Relaxed structures: Pm-3m ScAl3(110) on Cmcm NaAlF4(010)

3 cells of ScAl3(110) on 4 of NaAlF4(010), with [1-11] along [100]; the film is strained by +4.4% and +2.1% in the plane and −1.2% along its normal. The learned potential PET-MAD placed the film on the substrate, for up to three pairs of terminations. DFT then relaxed up to 6 Å on each side of the interface, with the rest of the substrate held and the rest of the film rigid, and the same atoms of each slab alone.

The strained slab of Pm-3m ScAl3(110) alone (36 Al and 12 Sc atoms), relaxed in r2SCAN+rVV10:
48
Lattice="7.2127 0 0 0 10.4296 0 0 0 23.04" pbc="T T F"
Sc 6.846 0.389 6.562
Al 4.441 2.128 6.563
Sc 2.037 3.866 6.562
Al 6.846 5.604 6.563
Sc 4.442 7.342 6.562
Al 2.037 9.081 6.563
Al 2.04 1.244 7.905
Al 6.844 3.01 7.904
Al 4.444 4.721 7.905
Al 2.035 6.487 7.904
Al 6.848 8.198 7.905
Al 4.44 9.963 7.904
Al 6.848 0.388 9.415
Al 2.039 3.864 9.415
Al 4.444 7.341 9.415
Sc 4.443 2.126 9.455
Sc 6.848 5.603 9.455
Sc 2.039 9.079 9.455
Al 2.023 1.273 10.806
Al 6.866 2.978 10.805
Al 4.427 4.75 10.806
Al 2.058 6.455 10.805
Al 6.831 8.226 10.806
Al 4.462 9.931 10.805
Sc 6.85 0.387 12.297
Al 4.446 2.123 12.272
Sc 2.041 3.863 12.297
Al 6.85 5.6 12.272
Sc 4.445 7.34 12.297
Al 2.042 9.077 12.272
Al 2.039 1.256 13.707
Al 6.85 2.998 13.703
Al 4.443 4.732 13.707
Al 2.042 6.474 13.703
Al 6.847 8.209 13.707
Al 4.446 9.951 13.703
Sc 4.446 2.126 15.112
Sc 6.85 5.602 15.112
Sc 2.042 9.079 15.112
Al 6.85 0.387 15.36
Al 2.042 3.864 15.36
Al 4.446 7.34 15.36
Al 1.984 1.302 16.463
Al 6.918 2.95 16.455
Al 4.388 4.779 16.463
Al 2.11 6.427 16.455
Al 6.793 8.256 16.463
Al 4.514 9.903 16.455

The interface (60 Al, 96 F, 24 Na and 12 Sc atoms), relaxed in r2SCAN+rVV10:
192
Lattice="7.2127 0 0 0 10.4296 0 0 0 46.08" pbc="T T F"
Na 1.801 3.917 6.942
Na 5.407 3.917 6.942
Na 1.801 9.132 6.942
Na 5.407 9.132 6.942
F 3.605 0.036 6.95
F 7.211 0.036 6.95
F 3.606 2.583 6.96
F 7.212 2.583 6.96
F 3.605 5.251 6.95
F 7.211 5.251 6.95
F 3.606 7.798 6.96
F 7.212 7.798 6.96
Al 0 1.304 8.165
Al 3.606 1.304 8.165
Al 0 6.519 8.165
Al 3.606 6.519 8.165
F 1.802 1.302 8.26
F 5.409 1.302 8.26
F 1.802 6.516 8.26
F 5.409 6.516 8.26
F 3.604 2.602 9.472
F 7.21 2.602 9.472
F 0 5.211 9.464
F 3.606 5.211 9.464
F 3.604 7.816 9.472
F 7.21 7.816 9.472
F 0 10.426 9.464
F 3.606 10.426 9.464
Al 0.001 3.911 10.739
F 1.803 3.912 10.674
Al 3.607 3.911 10.739
F 5.41 3.912 10.674
Al 0.001 9.126 10.739
F 1.803 9.127 10.674
Al 3.607 9.126 10.739
F 5.41 9.127 10.674
F 0 2.666 12.002
F 3.606 2.666 12.002
F 0 5.156 12.002
F 3.606 5.156 12.002
F 0 7.881 12.002
F 3.606 7.881 12.002
F 0 10.371 12.002
F 3.606 10.371 12.002
Na 1.803 1.304 12.355
Na 5.41 1.304 12.355
Na 1.803 6.518 12.355
Na 5.41 6.518 12.355
Na 0 3.911 13.97
Na 3.606 3.911 13.97
Na 0 9.126 13.97
Na 3.606 9.126 13.97
F 1.803 0.059 14.324
F 5.41 0.059 14.324
F 1.803 2.549 14.324
F 5.41 2.549 14.324
F 1.803 5.274 14.324
F 5.41 5.274 14.324
F 1.803 7.764 14.324
F 5.41 7.764 14.324
Al 1.803 1.304 15.588
Al 5.41 1.304 15.588
Al 1.803 6.518 15.588
Al 5.41 6.518 15.588
F 0 1.304 15.651
F 3.606 1.304 15.651
F 0 6.518 15.651
F 3.606 6.518 15.651
F 1.803 0 16.854
F 5.41 0 16.854
F 1.803 2.607 16.854
F 5.41 2.607 16.854
F 1.803 5.215 16.854
F 5.41 5.215 16.854
F 1.803 7.822 16.854
F 5.41 7.822 16.854
F 0 3.911 18.057
Al 1.803 3.911 18.121
F 3.606 3.911 18.057
Al 5.41 3.911 18.121
F 0 9.126 18.057
Al 1.803 9.126 18.121
F 3.606 9.126 18.057
Al 5.41 9.126 18.121
F 1.803 2.666 19.385
F 5.41 2.666 19.385
F 1.803 5.156 19.385
F 5.41 5.156 19.385
F 1.803 7.881 19.385
F 5.41 7.881 19.385
F 1.803 10.371 19.385
F 5.41 10.371 19.385
Na 0 1.304 19.738
Na 3.606 1.304 19.738
Na 0 6.518 19.738
Na 3.606 6.518 19.738
Na 1.803 3.911 21.353
Na 5.41 3.911 21.353
Na 1.803 9.126 21.353
Na 5.41 9.126 21.353
F 0 0.059 21.706
F 3.606 0.059 21.706
F 0 2.549 21.706
F 3.606 2.549 21.706
F 0 5.274 21.706
F 3.606 5.274 21.706
F 0 7.764 21.706
F 3.606 7.764 21.706
Al 0 1.304 22.968
Al 3.61 1.312 22.972
F 1.806 1.427 23.035
Al 0.001 6.519 22.97
Al 3.611 6.528 22.973
F 1.808 6.637 23.036
F 5.409 1.169 23.053
F 5.41 6.386 23.054
F 0.161 0.004 24.241
F 7.094 2.637 24.202
F 3.741 2.688 24.168
F 0.165 5.216 24.234
F 7.074 7.848 24.211
F 3.764 7.904 24.166
F 3.456 0.067 24.31
F 3.455 5.283 24.313
F 5.416 4.199 25.441
F 1.821 3.643 25.451
Al 0.004 3.908 25.519
Al 3.631 3.896 25.534
F 1.819 8.847 25.453
Al 0.005 9.118 25.526
Al 3.631 9.109 25.531
F 5.419 9.419 25.452
Na 1.834 1.428 26.543
Na 1.843 6.64 26.62
F 3.809 7.77 26.644
F 3.802 2.557 26.651
F 7.056 2.612 26.684
F 0.167 5.152 26.737
F 7.059 7.831 26.706
F 0.182 10.362 26.742
F 3.453 10.293 26.836
F 3.471 5.07 26.854
Na 5.438 1.062 27.024
Na 5.437 6.283 27.015
Al 3.19 4.991 29.62
Al 3.127 10.262 29.615
Al 0.766 1.507 29.705
Al 5.537 3.304 29.693
Al 0.704 6.818 29.732
Al 5.602 8.521 29.697
Al 3.152 2.423 30.74
Al 5.551 5.897 30.743
Al 0.761 9.382 30.801
Sc 5.547 0.688 31.034
Sc 0.76 4.165 31.038
Sc 3.157 7.63 31.021
Al 0.753 1.554 32.449
Al 5.557 3.29 32.445
Al 3.166 5.029 32.431
Al 5.563 8.512 32.445
Al 3.138 10.242 32.428
Al 0.766 6.762 32.462
Sc 3.158 2.424 33.83
Sc 5.561 5.899 33.828
Sc 0.753 9.376 33.845
Al 5.557 0.682 33.86
Al 0.754 4.162 33.86
Al 3.159 7.638 33.855
Al 0.759 1.549 35.322
Al 5.557 3.294 35.325
Al 3.163 5.025 35.322
Al 0.749 6.771 35.325
Al 5.567 8.502 35.322
Al 3.153 10.247 35.325
Sc 5.559 0.685 36.69
Al 3.157 2.423 36.741
Sc 0.751 4.161 36.69
Al 5.561 5.9 36.741
Sc 3.155 7.638 36.69
Al 0.752 9.376 36.741
Al 0.733 1.562 38.241
Al 5.578 3.287 38.238
Al 3.137 5.038 38.241
Al 0.77 6.764 38.238
Al 5.541 8.515 38.241
Al 3.174 10.241 38.238
Al 5.558 0.687 39.576
Sc 3.153 2.424 39.583
Al 0.75 4.163 39.576
Sc 5.557 5.901 39.583
Al 3.154 7.64 39.576
Sc 0.749 9.377 39.583

The strained slab of Pm-3m ScAl3(110) alone (36 Al and 12 Sc atoms), relaxed in r2SCAN+rVV10:
48
Lattice="7.2127 0 0 0 10.4296 0 0 0 23.04" pbc="T T F"
Al 0.939 1.552 6.56
Al 5.655 3.35 6.559
Al 3.344 5.028 6.56
Al 0.846 6.826 6.559
Al 5.748 8.505 6.56
Al 3.25 10.303 6.559
Al 3.297 2.45 7.678
Al 5.702 5.927 7.678
Al 0.893 9.404 7.678
Sc 5.701 0.712 7.913
Sc 0.893 4.189 7.913
Sc 3.297 7.665 7.913
Al 0.901 1.579 9.326
Al 5.692 3.322 9.326
Al 3.305 5.055 9.326
Al 0.884 6.798 9.326
Al 5.71 8.532 9.326
Al 3.288 10.275 9.326
Al 5.701 0.712 10.739
Sc 3.297 2.45 10.727
Al 0.892 4.188 10.739
Sc 5.702 5.926 10.727
Al 3.297 7.665 10.739
Sc 0.893 9.403 10.727
Al 0.899 1.576 12.204
Al 5.697 3.321 12.207
Al 3.303 5.053 12.204
Al 0.888 6.798 12.207
Al 5.707 8.529 12.204
Al 3.292 10.275 12.207
Sc 5.699 0.712 13.572
Al 3.296 2.451 13.623
Sc 0.891 4.189 13.572
Al 5.701 5.927 13.623
Sc 3.295 7.665 13.572
Al 0.892 9.404 13.623
Al 0.872 1.589 15.123
Al 5.718 3.315 15.12
Al 3.277 5.066 15.123
Al 0.91 6.791 15.12
Al 5.681 8.542 15.123
Al 3.314 10.268 15.12
Al 5.698 0.714 16.458
Sc 3.293 2.452 16.465
Al 0.889 4.191 16.458
Sc 5.697 5.928 16.465
Al 3.294 7.667 16.458
Sc 0.888 9.405 16.465
